Relaxed structures: amorphous Nb0.5Zr0.5O1.64N0.41 on 4H-SiC

The learned potential PET-MAD made the insulator by melting and quenching. DFT then relaxed each cell, the stacks only partly.

A periodic stack with two interfaces, and hydrogen caps where the channel is cut (C120H24N16Nb16O60Si120Zr16), relaxed in r2SCAN:
372
Lattice="9.2284 5.328 0 -9.2284 5.328 0 0 0 45.4879" pbc="T T T"
Si 1.52 2.68 0
Si -3.1 5.327 0.002
Si -4.633 7.956 0.009
Si -1.56 7.986 0
Si 1.528 7.992 0.014
Si -6.145 5.32 0.069
Si 3.078 5.324 0.059
C -3.08 1.78 0.594
C -0.005 1.767 0.626
C 3.058 1.775 0.625
C -4.615 4.419 0.637
C -1.531 4.439 0.555
C 4.637 4.429 0.572
C -3.087 7.095 0.643
C -0.01 7.114 0.611
C 3.072 7.11 0.63
C -1.533 9.762 0.62
C 1.543 9.761 0.628
C 1.543 4.444 0.662
Si -0.003 1.773 2.508
Si 3.072 1.778 2.519
Si -4.613 4.431 2.519
Si -1.536 4.438 2.489
Si 1.537 4.44 2.526
Si 4.624 4.436 2.495
Si 7.69 4.441 2.503
Si -3.078 7.103 2.519
Si -0.002 7.105 2.511
Si 3.076 7.108 2.515
Si 6.153 7.102 2.497
Si 1.537 9.765 2.52
C -1.538 0.888 3.142
C 1.538 0.888 3.142
C -6.152 3.552 3.142
C -3.076 3.552 3.142
C 0 3.552 3.142
C 3.076 3.552 3.142
C 6.152 3.552 3.142
C -4.614 6.216 3.142
C -1.538 6.216 3.142
C 1.538 6.216 3.142
C 4.614 6.216 3.142
C 0 8.88 3.142
Si -1.538 0.888 5.036
Si 1.538 0.888 5.036
Si -6.152 3.552 5.036
Si -3.076 3.552 5.036
Si 0 3.552 5.036
Si 3.076 3.552 5.036
Si 6.152 3.552 5.036
Si -4.614 6.216 5.036
Si -1.538 6.216 5.036
Si 1.538 6.216 5.036
Si 4.614 6.216 5.036
Si 0 8.88 5.036
C -3.076 1.776 5.666
C 0 1.776 5.666
C 3.076 1.776 5.666
C -7.69 4.44 5.666
C -4.614 4.44 5.666
C -1.538 4.44 5.666
C 1.538 4.44 5.666
C 4.614 4.44 5.666
C 7.69 4.44 5.666
C -3.076 7.104 5.666
C 0 7.104 5.666
C 3.076 7.104 5.666
Si -3.076 1.776 7.554
Si 0 1.776 7.554
Si 3.076 1.776 7.554
Si -7.69 4.44 7.554
Si -4.614 4.44 7.554
Si -1.538 4.44 7.554
Si 1.538 4.44 7.554
Si 4.614 4.44 7.554
Si 7.69 4.44 7.554
Si -3.076 7.104 7.554
Si 0 7.104 7.554
Si 3.076 7.104 7.554
C 0 0 8.178
C -4.614 2.664 8.178
C -1.538 2.664 8.178
C 1.538 2.664 8.178
C 4.614 2.664 8.178
C -6.152 5.328 8.178
C -3.076 5.328 8.178
C 0 5.328 8.178
C 3.076 5.328 8.178
C 6.152 5.328 8.178
C -1.538 7.992 8.178
C 1.538 7.992 8.178
Si 0 0 10.071
Si -4.614 2.664 10.071
Si -1.538 2.664 10.071
Si 1.538 2.664 10.071
Si 4.614 2.664 10.071
Si -6.152 5.328 10.071
Si -3.076 5.328 10.071
Si 0 5.328 10.071
Si 3.076 5.328 10.071
Si 6.152 5.328 10.071
Si -1.538 7.992 10.071
Si 1.538 7.992 10.071
C -3.076 1.776 10.702
C 0 1.776 10.702
C 3.076 1.776 10.702
C -7.69 4.44 10.702
C -4.614 4.44 10.702
C -1.538 4.44 10.702
C 1.538 4.44 10.702
C 4.614 4.44 10.702
C 7.69 4.44 10.702
C -3.076 7.104 10.702
C 0 7.104 10.702
C 3.076 7.104 10.702
H -3.076 1.776 11.772
H 0 1.776 11.772
H 3.076 1.776 11.772
H -7.69 4.44 11.772
H -4.614 4.44 11.772
H -1.538 4.44 11.772
H 1.538 4.44 11.772
H 4.614 4.44 11.772
H 7.69 4.44 11.772
H -3.076 7.104 11.772
H 0 7.104 11.772
H 3.076 7.104 11.772
H -3.076 1.776 15.632
H 0 1.776 15.632
H 3.076 1.776 15.632
H -7.69 4.44 15.632
H -4.614 4.44 15.632
H -1.538 4.44 15.632
H 1.538 4.44 15.632
H 4.614 4.44 15.632
H 7.69 4.44 15.632
H -3.076 7.104 15.632
H 0 7.104 15.632
H 3.076 7.104 15.632
C -3.076 1.776 16.702
C 0 1.776 16.702
C 3.076 1.776 16.702
C -7.69 4.44 16.702
C -4.614 4.44 16.702
C -1.538 4.44 16.702
C 1.538 4.44 16.702
C 4.614 4.44 16.702
C 7.69 4.44 16.702
C -3.076 7.104 16.702
C 0 7.104 16.702
C 3.076 7.104 16.702
Si 0 0 17.333
Si -4.614 2.664 17.333
Si -1.538 2.664 17.333
Si 1.538 2.664 17.333
Si 4.614 2.664 17.333
Si -6.152 5.328 17.333
Si -3.076 5.328 17.333
Si 0 5.328 17.333
Si 3.076 5.328 17.333
Si 6.152 5.328 17.333
Si -1.538 7.992 17.333
Si 1.538 7.992 17.333
C 0 0 19.227
C -4.614 2.664 19.227
C -1.538 2.664 19.227
C 1.538 2.664 19.227
C 4.614 2.664 19.227
C -6.152 5.328 19.227
C -3.076 5.328 19.227
C 0 5.328 19.227
C 3.076 5.328 19.227
C 6.152 5.328 19.227
C -1.538 7.992 19.227
C 1.538 7.992 19.227
Si -3.076 1.776 19.85
Si 0 1.776 19.85
Si 3.076 1.776 19.85
Si -7.69 4.44 19.85
Si -4.614 4.44 19.85
Si -1.538 4.44 19.85
Si 1.538 4.44 19.85
Si 4.614 4.44 19.85
Si 7.69 4.44 19.85
Si -3.076 7.104 19.85
Si 0 7.104 19.85
Si 3.076 7.104 19.85
C -3.076 1.776 21.738
C 0 1.776 21.738
C 3.076 1.776 21.738
C -7.69 4.44 21.738
C -4.614 4.44 21.738
C -1.538 4.44 21.738
C 1.538 4.44 21.738
C 4.614 4.44 21.738
C 7.69 4.44 21.738
C -3.076 7.104 21.738
C 0 7.104 21.738
C 3.076 7.104 21.738
Si -1.538 0.888 22.369
Si 1.538 0.888 22.369
Si -6.152 3.552 22.369
Si -3.076 3.552 22.369
Si 0 3.552 22.369
Si 3.076 3.552 22.369
Si 6.152 3.552 22.369
Si -4.614 6.216 22.369
Si -1.538 6.216 22.369
Si 1.538 6.216 22.369
Si 4.614 6.216 22.369
Si 0 8.88 22.369
C -1.538 0.888 24.262
C 1.538 0.888 24.262
C -6.152 3.552 24.262
C -3.076 3.552 24.262
C 0 3.552 24.262
C 3.076 3.552 24.262
C 6.152 3.552 24.262
C -4.614 6.216 24.262
C -1.538 6.216 24.262
C 1.538 6.216 24.262
C 4.614 6.216 24.262
C 0 8.88 24.262
Si -3.09 1.788 24.93
Si -0.001 1.762 24.936
Si 3.081 1.79 24.891
Si -7.682 4.438 24.873
Si -4.61 4.441 24.893
Si -1.538 4.433 24.88
Si 1.535 4.436 24.877
Si 4.617 4.438 24.901
Si -3.081 7.105 24.918
Si -0.013 7.099 24.857
Si 3.082 7.1 24.866
Si -1.526 9.77 24.915
C -7.639 4.415 26.736
C 1.529 4.433 26.748
C -0.042 7.085 26.735
C 3.063 7.08 26.726
C 3.082 1.828 26.765
C -1.54 4.42 26.76
C -4.604 4.467 26.775
C 4.63 4.455 26.787
C -1.504 9.777 26.822
C -0.003 1.734 26.874
C -3.123 1.819 26.883
C -3.078 7.104 26.859
Si 1.518 7.941 27.245
Si -0.002 5.301 27.338
Si -6.129 5.396 27.331
Si -1.539 2.656 27.447
Si 1.53 2.666 27.423
Si -3.07 5.304 27.411
Si 3.064 5.329 27.362
Si 6.169 5.352 27.391
Si -1.531 8.007 27.407
Si 4.609 2.696 27.5
Si 4.481 8.053 27.497
Si 0.108 10.576 27.564
O 1.325 7.781 28.89
O 1.609 2.784 29.047
O 2.961 5.304 28.985
O 6.298 5.323 29.036
O -6.173 5.552 28.958
O -1.524 2.873 29.108
O -2.951 5.157 29.082
N -0.128 5.305 29.107
O -1.473 8.031 29.128
N 3.894 8.349 29.111
O 0.459 10.27 29.11
N 4.618 2.884 29.237
Nb -6.727 3.96 29.844
Nb -1.5 4.502 30.114
Zr 2.942 3.734 30.158
Zr 6.197 3.841 30.227
Nb 0.013 7.083 30.247
O 4.485 4.647 31.23
O -1.409 6.245 31.162
N 1.054 8.15 31.416
O 1.296 5.531 31.461
O -6.026 4.469 31.582
O 6.791 4.656 32.075
N -0.757 3.598 32.177
O 2.356 3.258 32.325
O 3.786 6.901 32.441
Nb 5.281 5.482 32.779
Nb 0.952 4.364 32.851
O -3.432 4.586 32.916
Nb 2.063 7.432 32.868
Zr -5.613 5.081 33.374
Nb -2.217 3.266 33.465
O -4.388 6.904 33.678
O 1.181 6.087 33.981
N 6.2 6.892 33.955
O 4.506 4.471 34.131
O -1.553 7.199 34.053
N 2.101 9.007 34.059
O -6.847 6.508 34.156
Nb 3.34 2.723 34.488
Nb -2.755 6.064 34.458
O 1.747 3.858 34.819
O -1.655 4.341 34.853
O 3.467 6.895 35.246
N -4.782 4.347 35.308
Nb 2.905 8.634 35.742
Zr 5.334 6.204 35.95
Zr 1.922 5.534 36.148
O 3.958 2.605 36.182
O -3.129 6.322 36.312
O 6.209 4.537 36.379
O 1.315 7.506 36.551
O -3.269 2.364 37.088
O 3.639 5.379 37.222
Zr -4.012 4.636 37.325
Zr -3.472 8.247 37.352
O 0.492 5.302 37.527
O -1.475 7.984 37.597
O -5.857 3.883 37.701
Nb 0.146 7.393 38.169
O -2.573 4.262 38.704
O -4.19 6.315 38.717
O 7.89 5.827 38.81
O -6.965 6.424 38.755
O 0.969 8.889 38.891
O -0.24 2.758 39.033
Zr -2.355 2.158 39.066
O 5.008 3.731 39.053
N 2.045 6.387 39.292
Nb 3.718 5.179 39.511
N 4.626 7.347 39.481
Nb 2.862 8.076 39.513
Zr 0.431 0.822 39.645
Zr 0.492 4.548 39.6
O -0.726 6.392 39.617
N 2.531 3.659 39.74
Nb -5.697 7.236 39.853
Zr -2.556 5.59 40.27
O -1.204 4.364 41.046
O -2.531 1.826 41.143
O 0.377 10.134 41.161
N -3.687 7.155 41.326
O 7.211 4.472 41.413
O 3.945 5.668 41.414
N -6.269 6.182 41.376
O 0.032 1.887 41.503
O -3.961 4.452 41.452
O 1.178 4.873 41.543
N 2.739 8.213 41.471
Zr 4.898 7.66 41.841
Nb 7.942 5.866 42.456
Nb -4.61 6.007 42.537
Zr -7.542 4.514 42.563
Zr 2.045 6.31 42.572
Zr -0.01 3.565 42.677
Zr -3.076 8.798 42.715
N 6.383 5.357 43.686
N 0.05 10.597 43.749
O -1.462 2.574 43.79
O 0.186 5.382 43.835
O -4.63 7.82 43.825
O 4.586 7.933 43.804
O -1.705 7.976 43.845
O 1.523 8.011 43.827
O 1.412 2.794 43.873
O -6.115 5.322 43.894
O -3.295 5.384 43.868
O 3.056 5.395 43.917
Si 6.191 5.347 45.416
Si 4.607 7.979 45.448
Si -1.537 2.638 45.46
Si 0.033 5.349 45.478
Si 0.006 10.645 45.474
